Relaxed structures: amorphous SiO2/HfO2 with an oxide layer of 75% Po and 25% Sr

Each slab has the added oxide between SiO2 below and HfO2 above. Learned potentials melted, quenched and relaxed it. DFT then relaxed only its middle, for up to 12 steps.

A slab (Hf24O110Po6Si24Sr2), relaxed in r2SCAN:
166
Lattice="10.5 0 0 0 10.5 0 0 0 30" pbc="T T F"
O 3.78 10.468 5.387
O 1.109 0.936 5.466
O 6.567 9.819 5.646
O 9.047 0.356 5.677
O 8.426 7.992 5.804
Si 2.573 0.771 6.147
Si 8.095 9.594 6.178
Si 10.237 1.318 6.301
O 10.096 2.97 6.311
O 6.473 6.124 6.303
Si 5.128 10.182 6.311
O 3.135 2.263 6.485
O 8.878 5.301 6.55
Si 7.968 6.648 6.66
O 5.051 3.951 6.83
O 5.435 1.147 6.993
O 4.681 8.892 7.196
Si 4.541 2.48 7.281
Si 9.962 4.317 7.273
Si 5.628 5.337 7.454
O 0.673 5.413 7.553
O 2.347 10.496 7.582
O 8.275 9.634 7.791
O 10.433 0.871 7.856
O 2.32 7.533 7.971
O 4.578 6.407 8.061
O 7.896 7.128 8.229
Si 3.906 7.888 8.21
Si 0.96 6.769 8.447
O 10.276 7.886 8.434
Si 1.273 0.52 8.687
O 9.624 3.639 8.72
O 6.603 4.826 8.652
Si 8.754 8.41 8.743
O 4.354 2.448 8.888
O 1.877 1.822 9.407
O 2.635 4.265 9.722
O 7.59 2.595 9.844
O 4.128 8.342 9.762
O 0.927 9.936 9.804
Si 3.105 2.735 9.866
Si 6.879 4.048 10.023
O 1.013 6.287 9.994
Si 9.082 3.272 10.199
O 8.441 8.783 10.284
O 8.249 4.707 10.742
Si 2.024 5.31 10.79
O 5.711 4.073 11.129
Si 3.618 7.84 11.225
O 10.004 2.637 11.282
O 3.27 6.238 11.286
O 3.683 2.491 11.354
Si 1.199 9.801 11.392
O 2.225 8.578 11.575
Si 8.7 9.235 11.814
O 1.799 0.717 11.902
O 1.341 4.588 12.035
O 10.278 9.44 12.088
Si 4.998 2.982 12.153
O 7.918 0.033 12.345
O 4.682 7.986 12.436
O 5.997 1.771 12.518
Po 7.321 6.189 12.803
O 8.264 8.016 12.843
Si 6.987 0.863 13.432
Po 0.105 3.653 13.403
O 4.706 3.944 13.437
Si 2.177 0.935 13.469
O 3.616 1.538 13.863
O 2.026 9.89 13.917
O 8.629 5.475 14.043
O 1.041 1.886 14.19
Po 3.894 6.824 14.178
O 5.964 6.569 14.33
O 6.353 10.129 14.336
O 7.893 1.781 14.397
O 1.214 4.668 14.681
Sr 8.687 9.175 15.221
Po 4.152 3.051 15.266
O 3.579 8.487 15.397
Si 2.183 9.422 15.462
O 0.815 8.573 15.713
O 6.078 4.02 15.828
O 5.551 1.727 15.885
O 4.109 5.782 15.964
O 9.722 2.814 16.065
O 2.296 0.329 16.263
Hf 7.657 2.542 16.346
Sr 10.171 5.443 16.314
Po 5.679 9.99 16.348
O 6.662 8.222 16.366
Hf 0.789 1.741 16.731
Po 6.066 5.827 16.813
O 7.46 0.337 16.926
O 10.125 10.434 16.896
O 7.981 4.552 17.22
O 9.579 7.703 17.17
O 2.307 3.078 17.262
Si 0.239 8.929 17.374
O 1.793 8.727 17.89
O 8.106 2.283 18.376
O 4.875 5.147 18.524
O 0.111 1.811 18.606
O 4.624 2.165 18.788
Hf 3.443 3.662 18.834
O 10.11 5.518 18.806
Hf 8.765 0.32 19.016
O 4.402 9.096 19.005
O 10.134 9.178 18.996
Hf 8.536 4.081 19.238
Hf 8.97 7.433 19.176
O 7.459 5.993 19.414
O 7.561 8.819 19.377
Hf 2.533 8.939 19.662
O 6.997 0.552 20.036
O 1.86 3.731 20.072
O 1.969 0.281 20.237
O 2.066 7.014 20.176
Hf 5.738 2.012 20.434
O 6.98 3.705 20.437
Hf 5.775 5.468 20.439
Hf 5.821 9.232 20.382
Hf 0.818 1.829 20.468
Hf 0.784 5.557 20.486
O 9.644 0.68 20.787
O 9.842 3.796 20.83
O 4.471 3.875 20.846
O 9.81 7.038 20.908
O 5.063 7.305 20.877
O 4.674 0.328 21.003
O 0.557 2.05 22.545
O 0.56 5.546 22.543
O 0.559 9.047 22.545
O 5.813 9.047 22.549
O 5.81 2.05 22.55
O 5.809 5.551 22.551
O 3.284 2.052 22.747
O 8.53 2.051 22.738
O 3.283 5.553 22.745
O 8.532 5.553 22.738
O 3.282 9.054 22.747
O 8.534 9.051 22.739
Hf 4.398 0.302 23.038
Hf 9.647 0.302 23.026
Hf 4.399 3.804 23.035
Hf 9.647 3.802 23.024
Hf 4.396 7.304 23.037
Hf 9.649 7.302 23.026
Hf 7.064 2.049 24.133
Hf 1.811 2.051 24.131
Hf 1.81 5.549 24.131
Hf 7.066 5.552 24.132
Hf 7.066 9.048 24.133
Hf 1.809 9.05 24.132
O 0.518 0.301 24.5
O 5.772 0.3 24.507
O 0.517 3.802 24.499
O 5.771 3.804 24.508
O 0.517 7.301 24.5
O 5.77 7.306 24.507
O 2.958 0.302 24.562
O 8.213 0.3 24.554
O 2.959 3.802 24.559
O 8.211 3.802 24.551
O 2.957 7.302 24.56
O 8.214 7.3 24.555

A slab (Hf24O110Po6Si24Sr2), relaxed in r2SCAN:
166
Lattice="10.5 0 0 0 10.5 0 0 0 30" pbc="T T F"
O 0.8 4.905 5.476
O 2.121 7.28 5.46
O 0.813 2.128 5.822
O 10.127 7.461 5.831
O 3.674 9.359 5.765
O 4.831 1.484 5.87
O 3.021 3.514 5.937
Si 0.868 6.426 6.044
O 6.137 9.443 6.101
Si 1.425 3.586 6.224
O 0.05 10.174 6.234
Si 4.831 10.38 6.344
Si 3.241 7.932 6.432
Si 4.372 2.923 6.625
O 5.405 4.219 6.61
O 4.287 6.705 6.616
Si 9.913 8.779 6.785
O 6.742 6.724 6.853
Si 0.687 0.964 6.971
O 8.355 8.876 7.014
Si 6.857 8.357 7.096
Si 5.452 5.758 7.223
O 2.126 0.716 7.714
O 1.055 6.288 7.662
O 1.073 3.748 7.8
O 2.691 8.242 7.949
O 4.603 10.493 7.936
O 10.264 1.556 8.195
O 4.023 2.496 8.168
O 0.096 8.623 8.247
Si 3.498 0.993 8.566
Si 1.317 7.613 8.552
O 6.269 8.581 8.582
O 5.309 5.519 8.83
Si 0.381 2.865 8.954
O 9.639 3.463 9.794
O 1.528 2.659 10.076
O 1.618 7.646 10.121
O 3.445 1.006 10.162
Si 5.861 8.75 10.153
Si 4.727 5.059 10.255
O 4.22 8.702 10.329
O 3.945 3.671 10.429
O 3.594 6.163 10.604
Si 2.954 2.444 10.775
Si 3.066 7.681 10.861
O 6.513 10.047 10.889
O 6.442 7.505 11.006
Si 9.339 3.774 11.358
O 5.848 5.101 11.403
O 9.529 5.386 11.497
O 8.884 9.375 11.716
O 7.829 3.437 11.829
Si 6.291 6.462 12.232
O 10.189 9.942 12.16
Si 7.482 10.104 12.239
O 2.92 2.271 12.373
O 10.358 3.053 12.403
O 2.74 7.805 12.434
O 5.52 2.327 12.499
O 7.788 1.1 12.756
Si 7.074 2.527 12.937
Si 9.249 6.024 12.97
O 7.668 6.38 13.072
O 10.258 7.258 13.113
Po 3.222 5.6 13.21
Si 4.196 2.409 13.416
O 5.139 6.634 13.35
O 6.808 9.298 13.476
Po 3.603 9.732 13.818
Si 0.131 3.672 13.91
O 1.54 4.453 13.925
Po 0.187 9.045 13.982
O 4.186 3.871 14.118
O 9.478 4.849 14.068
O 4.049 1.261 14.524
O 7.067 3.034 14.519
O 9.125 10.143 14.697
O 0.177 2.649 15.126
O 3.16 6.202 15.116
O 4.165 8.757 15.405
Po 6.282 4.813 15.555
Po 7.732 8.95 15.587
O 9.437 7.839 15.692
Si 3.262 7.505 16.109
O 1.734 8.092 16.098
Sr 2.298 3.7 16.25
Sr 8.82 2.324 16.546
O 4.804 4.223 16.716
O 7.72 4.606 16.899
O 7.785 10.455 16.907
O 0.665 5.354 17.015
Hf 0.231 7.275 17.192
O 4 6.896 17.365
O 2.263 1.459 18.501
O 6.272 6.433 18.65
O 1.662 7.017 18.647
O 9.968 8.935 18.555
Po 4.387 0.039 18.687
O 9.606 1.069 18.691
O 6.265 1.265 18.668
Hf 4.527 5.266 18.674
O 9.488 6.405 18.696
O 9.579 3.812 18.821
O 2.622 4.233 18.76
O 6.054 9.179 18.812
O 2.603 9.372 18.908
O 6.102 3.959 18.958
Hf 7.814 10.444 19.028
Hf 7.83 5.134 19.07
Hf 0.756 5.16 19.142
Hf 0.864 10.496 19.176
Hf 2.574 2.634 20.217
O 4.198 6.567 20.202
O 4.271 1.263 20.278
Hf 9.582 2.45 20.332
Hf 6.095 2.525 20.315
Hf 6.034 7.716 20.263
Hf 9.604 7.714 20.33
Hf 2.542 7.815 20.308
O 0.845 1.322 20.642
O 7.862 1.323 20.555
O 7.838 6.576 20.592
O 7.926 9.117 20.623
O 0.862 3.802 20.717
O 4.306 3.765 20.716
O 7.869 3.844 20.751
O 0.713 6.483 20.757
O 4.342 9.023 20.765
O 0.799 9.128 20.763
O 2.58 2.704 22.405
O 6.077 2.706 22.407
O 9.579 2.7 22.41
O 9.579 7.949 22.42
O 2.579 7.952 22.421
O 6.078 7.953 22.422
O 2.579 5.23 22.606
O 6.085 5.23 22.611
O 9.582 5.228 22.607
O 2.58 10.478 22.609
O 6.082 10.478 22.611
O 9.58 10.473 22.614
Hf 0.83 4.115 22.891
Hf 4.331 4.118 22.891
Hf 7.832 4.116 22.895
Hf 0.831 9.364 22.905
Hf 4.33 9.365 22.905
Hf 7.829 9.363 22.907
Hf 9.581 1.449 23.993
Hf 2.581 1.454 23.991
Hf 6.081 1.454 23.992
Hf 2.581 6.697 24.001
Hf 6.082 6.699 24.002
Hf 9.582 6.696 24.001
O 0.831 0.306 24.423
O 4.331 0.307 24.422
O 7.831 0.304 24.427
O 0.833 2.744 24.362
O 4.327 2.746 24.362
O 7.826 2.743 24.364
O 0.83 5.55 24.422
O 7.836 5.55 24.425
O 4.33 5.551 24.421
O 0.831 7.991 24.377
O 4.329 7.991 24.377
O 7.826 7.99 24.378

A slab (Hf24O110Po6Si24Sr2), relaxed in r2SCAN:
166
Lattice="10.5 0 0 0 10.5 0 0 0 29" pbc="T T F"
O 8.537 1.519 5.015
O 7.318 6.586 5.117
O 7.627 9.33 5.051
O 9.685 7.836 5.247
O 8.149 4.062 5.29
O 0.241 3.421 5.357
O 1.026 5.926 5.521
Si 7.677 0.293 5.745
Si 9.214 2.897 5.674
O 5.529 4.662 5.662
Si 8.112 7.9 5.681
O 2.837 4.144 5.909
Si 7.079 5.138 5.851
Si 0.442 7.311 6.099
O 6.146 0.677 6.179
Si 1.261 4.443 6.159
O 1.574 8.473 6.365
Si 4.309 4.074 6.587
O 4.557 2.524 6.899
O 8.451 0.153 7.163
O 9.367 2.627 7.272
O 7.882 7.853 7.302
O 7.405 5.312 7.443
Si 5.653 1.527 7.498
O 10.353 6.924 7.55
O 3.285 7.091 7.663
Si 2.449 8.462 7.749
O 0.984 4.418 7.778
Si 8.473 1.536 8.032
O 4.376 4.827 8.022
O 7.002 2.208 8.101
O 3.362 9.729 8.097
O 2.201 1.871 8.218
Si 7.291 6.694 8.291
O 5.745 7.101 8.439
Si 4.351 6.326 8.598
O 4.851 0.979 8.777
Si 1.436 3.188 8.811
Si 3.236 0.679 8.914
O 1.4 8.587 8.946
Si 0.093 7.651 9.009
O 8.878 0.811 9.463
O 9.444 8.661 9.469
O 0.047 2.877 9.625
O 7.985 6.49 9.743
O 2.399 3.837 9.963
O 3.58 6.367 10.035
O 0.702 6.603 10.122
O 2.765 0.636 10.408
Si 9.076 9.962 10.387
Si 2.176 6.701 10.822
Si 10.009 3.297 11.072
O 9.296 4.75 11.142
O 7.629 9.442 11.057
Si 7.99 5.761 11.204
O 6.508 5.069 11.348
O 4.939 9.244 11.375
O 8.839 2.356 11.606
Si 2.308 4.007 11.558
O 2.537 8.092 11.594
O 10.076 10.111 11.633
O 6.461 1.088 11.747
Si 6.318 9.964 11.854
O 0.896 3.233 12.03
O 2.037 5.55 11.97
O 3.748 3.633 12.235
Si 4.025 8.246 12.3
Sr 1.816 0.288 12.352
Si 7.567 1.983 12.521
O 8.352 6.623 12.555
O 4.72 6.837 12.62
Po 5.276 4.823 13.008
O 6.856 3.239 13.28
O 6.396 9.513 13.435
Sr 8.889 9.007 13.613
O 4.368 1.107 13.729
O 8.289 1.161 13.745
O 3.58 9.005 13.691
Po 9.776 5.51 13.941
O 0.364 7.106 14.15
O 2.052 2.025 14.669
Si 3.687 2.065 14.853
Hf 5.086 10.096 14.906
O 4.355 3.514 15.128
O 3.266 5.955 15.16
Po 7.643 2.102 15.534
O 8.445 5.766 15.496
Po 2.461 7.695 15.46
O 0.279 4.355 15.569
O 6.709 0.404 15.846
O 9.526 8.815 15.894
O 4.038 1.06 16.118
O 9.56 1.544 16.144
Hf 0.807 2.631 16.141
O 4.288 8.61 16.117
Po 3.844 4.76 17.211
O 2.466 2.902 17.397
Po 9.106 5.32 17.518
O 2.55 7.234 17.531
O 7.736 2.601 17.687
Hf 9.551 8.613 17.713
O 0.11 6.703 17.782
O 5.076 3.193 17.973
O 5.11 6.533 18.014
O 2.846 10.098 18.015
O 0.215 10.341 17.983
O 10.494 3.035 18.064
O 8.045 7.069 18.121
O 5.319 10.205 18.08
Hf 3.992 1.326 18.174
Hf 4.149 8.462 18.259
Hf 9.287 1.322 18.445
O 8.19 9.966 18.384
O 2.641 4.944 18.995
O 7.818 4.82 19.241
Hf 6.622 3.158 19.418
Hf 1.46 6.716 19.415
Hf 1.434 3.263 19.467
Hf 6.517 6.445 19.453
Hf 1.524 10.15 19.52
Hf 6.646 10.334 19.547
O 2.611 1.542 19.641
O 2.802 8.303 19.808
O 0.198 8.413 19.849
O 5.329 1.451 19.9
O 7.868 1.505 19.897
O 5.712 8.392 19.861
O 0.128 1.397 20.013
O 5.454 4.842 20.035
O 0.315 4.979 19.993
O 1.352 3.158 21.624
O 6.599 3.163 21.603
O 1.35 6.663 21.627
O 6.597 6.667 21.606
O 1.351 10.165 21.625
O 6.597 10.174 21.602
O 4.07 3.165 21.807
O 9.324 3.16 21.811
O 4.068 6.667 21.803
O 9.325 6.663 21.814
O 4.068 10.166 21.805
O 9.324 10.162 21.809
Hf 5.187 1.416 22.086
Hf 10.442 1.411 22.106
Hf 5.186 4.916 22.087
Hf 10.439 4.911 22.109
Hf 5.185 8.418 22.085
Hf 10.44 8.414 22.108
Hf 2.606 3.162 23.206
Hf 7.847 3.161 23.192
Hf 2.607 6.664 23.206
Hf 7.847 6.664 23.193
Hf 2.606 10.164 23.207
Hf 7.848 10.165 23.191
O 1.311 1.415 23.583
O 3.755 1.413 23.623
O 6.555 1.42 23.563
O 8.997 1.41 23.625
O 1.309 4.913 23.583
O 3.754 4.915 23.621
O 6.554 4.918 23.56
O 8.993 4.911 23.624
O 1.311 8.415 23.583
O 3.755 8.414 23.622
O 6.555 8.423 23.556
O 8.995 8.414 23.626

A slab (Hf24O110Po6Si24Sr2), relaxed in r2SCAN:
166
Lattice="10.5 0 0 0 10.5 0 0 0 29" pbc="T T F"
O 0.289 7.352 5.065
O 8.168 8.371 5.064
O 7.539 0.433 5.223
O 5.524 9.154 5.195
O 8.546 5.795 5.273
O 2.95 8.216 5.27
O 7.878 3.098 5.599
Si 9.219 7.242 5.598
Si 7.068 9.426 5.665
O 3.415 0.221 5.926
Si 4.06 9.236 5.924
O 9.895 1.526 5.992
O 10.325 4.081 5.97
Si 1.636 7.568 5.991
Si 8.265 1.59 6.101
O 1.94 2.366 6.119
Si 8.732 4.411 6.092
Si 0.412 2.685 6.535
O 2.099 6.208 6.764
Si 2.875 1.327 6.969
O 9.375 7.399 7.215
O 1.203 8.597 7.181
O 7.112 9.356 7.297
O 4.313 8.902 7.476
O 4.19 2.051 7.615
O 8.316 4.594 7.635
O 7.849 1.303 7.679
O 9.588 9.929 7.929
Si 10.303 8.498 7.979
O 1.874 0.763 8.159
O 0.317 2.795 8.164
O 5.764 4.244 8.164
O 3.12 4.274 8.189
Si 2.657 5.803 8.239
Si 8.041 10.284 8.265
Si 4.426 3.384 8.518
O 3.954 6.67 8.695
Si 7.281 4.107 8.872
Si 3.999 8.271 8.916
Si 1.064 1.779 9.135
O 1.449 5.876 9.3
O 10.439 8.018 9.521
O 2.636 8.906 9.619
O 7.422 2.683 9.751
O 7.556 10.479 9.788
O 10.433 1.12 10.056
O 2.053 2.562 10.12
O 4.556 3.118 10.099
O 7.521 5.164 10.075
O 4.879 8.744 10.245
Si 0.562 6.754 10.321
O 3.768 0.666 10.412
Si 7.373 1.342 10.71
Si 3.463 2.186 10.833
Si 3.569 9.636 10.779
O 9.873 5.9 11.003
Si 8.313 5.604 11.427
Si 10.227 1.324 11.641
O 1.55 7.151 11.556
O 6.127 1.262 11.746
O 8.627 1.238 11.807
O 7.58 7.005 11.821
O 0.7 0.228 12.287
O 0.202 2.74 12.297
O 3.058 9.557 12.315
O 3.33 2.486 12.356
Po 3.241 6.061 12.481
O 8.367 4.642 12.737
O 6.751 9.256 12.938
O 1.986 4.695 13.237
Si 7.475 7.843 13.205
Si 1.898 10.241 13.254
O 4.589 4.73 13.666
Po 6.585 0.65 13.795
Po 0.463 7.324 13.829
Po 10.296 3.764 13.947
O 8.943 7.953 13.881
O 2.826 7.19 14.007
Hf 3.27 3.051 14.228
O 6.421 7.019 14.2
O 1.073 9.191 14.194
O 2.47 0.843 14.296
O 4.981 1.91 14.384
O 9.385 2.149 14.895
Po 6.164 5.151 14.889
O 1.407 3.155 15.197
O 5.653 10.25 15.44
O 0.454 6.772 15.748
O 7.009 2.279 15.896
O 4.097 3.438 16.169
Si 8.55 2.413 16.315
O 5.051 5.946 16.28
Po 1.407 0.741 16.367
Hf 5.181 1.562 16.537
O 9.237 9.356 16.489
O 8.83 3.969 16.711
Sr 4.485 8.393 16.681
O 1.772 9.281 16.794
Hf 0.131 8.171 17.191
O 3.274 0.933 17.277
O 8.935 1.387 17.53
Sr 1.085 4.448 17.532
O 2.966 5.961 17.88
O 6.25 0.403 17.952
Hf 4.464 4.562 17.96
O 9.736 6.252 18.037
Hf 8.008 9.785 18.016
O 0.984 1.841 18.081
O 6.889 8.168 18.196
O 5.417 2.758 18.261
O 6.397 5.33 18.37
Hf 8.358 4.667 18.631
O 2.976 3.48 18.988
O 1.26 7.994 18.96
O 9.479 8.851 18.995
O 4.44 8.069 19.207
O 10.089 3.737 19.261
Hf 2.709 1.641 19.476
Hf 9.778 1.846 19.532
Hf 6.309 1.592 19.623
O 7.775 3.006 19.594
Hf 2.829 6.929 19.615
Hf 6.12 6.967 19.599
Hf 10.052 7.119 19.813
O 8.066 0.45 19.975
O 4.459 0.814 20.141
O 4.525 5.658 20.113
O 0.981 0.808 20.229
O 1.085 5.846 20.233
O 8.126 6.102 20.15
O 2.777 1.811 21.803
O 6.273 1.808 21.801
O 9.776 1.806 21.801
O 2.769 7.059 21.797
O 6.276 7.057 21.799
O 9.778 7.056 21.799
O 2.774 4.533 21.992
O 6.276 4.531 21.993
O 9.776 4.528 21.988
O 2.776 9.785 21.994
O 6.275 9.781 21.991
O 9.776 9.78 21.99
Hf 1.026 0.401 22.284
Hf 4.526 0.402 22.285
Hf 8.026 0.399 22.284
Hf 4.525 5.649 22.28
Hf 8.027 5.648 22.282
Hf 1.024 5.651 22.281
Hf 2.775 3.065 23.386
Hf 6.275 3.063 23.384
Hf 9.776 3.064 23.383
Hf 2.774 8.313 23.381
Hf 6.275 8.314 23.381
Hf 9.776 8.313 23.382
O 4.521 7.024 23.748
O 1.026 1.773 23.757
O 4.526 1.774 23.758
O 8.025 1.772 23.753
O 1.023 4.215 23.81
O 4.525 4.215 23.811
O 8.027 4.214 23.811
O 1.025 7.022 23.755
O 8.027 7.022 23.751
O 1.024 9.464 23.811
O 4.526 9.464 23.811
O 8.025 9.463 23.81

A slab (Hf24O110Po6Si24Sr2), relaxed in r2SCAN:
166
Lattice="10.5 0 0 0 10.5 0 0 0 30" pbc="T T F"
O 8.62 4.161 5.442
O 5.714 4.137 5.634
O 0.747 5.16 5.6
O 2.702 7.331 5.727
O 5.277 7.773 5.914
O 3.892 2.138 6.062
Si 7.195 4.681 6.112
O 7.341 6.293 6.051
O 3.81 9.864 6.239
Si 10.064 4.243 6.261
Si 2.022 5.938 6.317
O 3.202 4.806 6.35
Si 4.367 3.67 6.485
Si 3.845 8.242 6.482
O 0.061 2.708 6.611
O 7.486 8.92 6.7
Si 6.628 7.547 6.768
O 9.301 0.423 6.88
Si 3.911 0.792 7.02
Si 8.727 9.537 7.531
O 9.757 8.275 7.613
Si 9.943 1.676 7.735
O 7.202 4.192 7.65
O 9.688 4.899 7.713
O 1.394 6.51 7.699
O 2.667 0.768 8.03
O 5.21 1.019 8.016
O 4.679 3.568 8.074
O 3.847 7.892 8.086
O 6.277 7.185 8.335
Si 0.535 7.675 8.42
Si 8.517 4.153 8.57
O 8.979 2.593 8.687
O 1.433 8.998 8.664
O 0.371 0.977 8.866
Si 5.148 2.332 9.002
O 8.257 10.079 8.982
Si 1.675 0.043 9.068
Si 4.896 7.31 9.192
O 6.533 2.676 9.815
O 10.337 7.235 9.837
O 8.373 4.944 9.909
O 4.44 5.928 9.929
O 4.086 2.073 10.179
O 4.925 8.304 10.418
O 2.081 0.091 10.624
Si 8.079 10.268 10.583
O 6.524 10.11 10.948
O 2.121 5.673 11.133
O 8.302 1.283 11.2
Si 7.139 2.433 11.324
Si 9.652 7.663 11.261
O 9.078 9.176 11.283
Si 3.734 5.596 11.365
Si 8.704 5.017 11.468
Si 4.299 2.53 11.719
O 8.465 6.61 11.725
Si 5.423 9.163 11.667
O 4.17 4.113 11.828
O 10.27 4.763 11.876
O 7.832 3.754 12.023
Si 2.69 0.227 12.121
O 5.808 2.11 12.229
O 4.114 9.959 12.173
Si 0.976 5.823 12.274
O 0.358 7.34 12.32
O 3.09 1.794 12.491
O 4.112 6.533 12.634
O 6.144 8.452 12.912
O 1.622 10.314 13.238
O 1.585 5.419 13.714
Po 0.13 2.747 13.968
O 9.31 1.351 14.445
O 9.45 4.293 14.63
Po 3.266 6.503 14.574
Po 6.221 9.43 14.782
O 3.845 0.023 15.075
Hf 1.968 10.459 15.245
O 1.483 2.076 15.304
O 7.969 8.833 15.402
O 3.783 4.923 15.58
O 5.014 7.963 15.578
O 2.075 8.548 15.917
Si 8.853 4.454 16.176
O 7.246 4.709 16.262
Po 8.265 1.3 16.371
Sr 3.77 2.571 16.525
O 9.275 2.979 16.797
Sr 9.861 8.079 16.773
O 9.683 5.573 16.96
Hf 3.926 9.104 17.011
O 5.725 10.24 17.03
O 9.698 0.144 17.055
O 2.626 0.257 17.241
Po 6.334 5.705 18.064
O 3.888 7.383 18.222
O 7.726 1.569 18.493
O 8.108 6.999 18.516
O 4.65 4.342 18.62
O 0.75 6.875 18.733
O 4.282 1.67 18.775
O 0.795 1.538 18.93
O 0.76 4.292 18.893
O 7.748 4.464 18.912
Po 2.532 5.65 18.905
O 0.732 9.519 18.916
O 7.833 9.613 18.98
O 4.246 9.668 19.017
Hf 6.063 0.277 19.078
Hf 9.605 5.573 19.125
Hf 9.601 0.317 19.218
Hf 2.486 0.44 19.292
O 5.996 6.989 20.008
Hf 4.42 3.038 20.324
Hf 4.336 8.134 20.332
Hf 7.78 8.117 20.311
Hf 0.773 2.929 20.379
Hf 7.716 3.003 20.386
Hf 0.776 8.181 20.396
O 6.126 1.715 20.515
O 2.609 6.969 20.517
O 9.428 1.808 20.564
O 9.536 7.007 20.601
O 2.591 1.877 20.689
O 2.669 4.347 20.671
O 9.53 4.299 20.801
O 2.504 9.508 20.838
O 6.031 9.452 20.796
O 6.063 4.198 20.911
O 9.582 9.526 20.85
O 0.804 3.114 22.483
O 4.302 3.119 22.48
O 7.811 3.114 22.482
O 0.807 8.363 22.49
O 4.306 8.367 22.488
O 7.815 8.362 22.491
O 0.802 0.391 22.685
O 4.304 0.393 22.68
O 7.807 0.389 22.684
O 0.805 5.641 22.683
O 4.307 5.645 22.675
O 7.807 5.642 22.68
Hf 2.556 4.531 22.964
Hf 6.056 4.532 22.963
Hf 9.556 4.529 22.968
Hf 2.553 9.779 22.973
Hf 6.054 9.78 22.972
Hf 9.556 9.777 22.976
Hf 0.803 1.868 24.07
Hf 4.303 1.869 24.064
Hf 7.805 1.866 24.068
Hf 0.806 7.114 24.075
Hf 4.308 7.115 24.07
Hf 7.809 7.113 24.073
O 2.553 3.164 24.439
O 6.052 3.162 24.434
O 9.554 3.162 24.444
O 2.555 8.411 24.446
O 6.058 8.411 24.444
O 2.554 0.723 24.495
O 6.052 0.722 24.493
O 9.553 0.721 24.498
O 2.56 5.968 24.492
O 6.056 5.969 24.491
O 9.555 5.967 24.496
O 9.559 8.409 24.453
